Relaxed crystal structures

TaTe4I (P-1), relaxed in rev-vdW-DF2:
{"group": "P-1", "cell": {"a": 6.71, "b": 7.87, "c": 8.512, "alpha": 112.2, "beta": 102.64, "gamma": 101.01}, "sites": [["Ta", "2i", 0.2494, 0.0015, 0.4987], ["Te", "2i", 0.0352, 0.8809, 0.7141], ["Te", "2i", 0.12, 0.332, 0.6695], ["Te", "2i", 0.3823, 0.855, 0.1884], ["Te", "2i", 0.4601, 0.7434, 0.5744], ["I", "2i", 0.2492, 0.3988, 0.074]]}

ThTe2I2 (C2/m), relaxed in rev-vdW-DF2:
{"group": "C2/m", "cell": {"a": 7.614, "b": 14.383, "c": 7.694, "beta": 110.32}, "sites": [["Th", "4g", 0, 0.142, 0], ["Te", "4i", 0.1292, 0, 0.3457], ["Te", "4i", 0.3464, 0, 0.1198], ["I", "8j", 0.232, 0.2074, 0.7434]]}

TeO3 (R-3c), relaxed in rev-vdW-DF2:
{"group": "R-3c", "cell": {"a": 4.959, "c": 13.234}, "sites": [["Te", "6b", 0, 0, 0], ["O", "18e", 0.3529, 0, 0.25]]}

TeO2 (P212121), relaxed in rev-vdW-DF2:
{"group": "P2_12_12_1", "cell": {"a": 4.286, "b": 4.994, "c": 8.494}, "sites": [["Te", "4a", 0.1522, 0.0266, 0.3985], ["O", "4a", 0.1882, 0.2223, 0.2104], ["O", "4a", 0.2318, 0.3588, 0.5395]]}
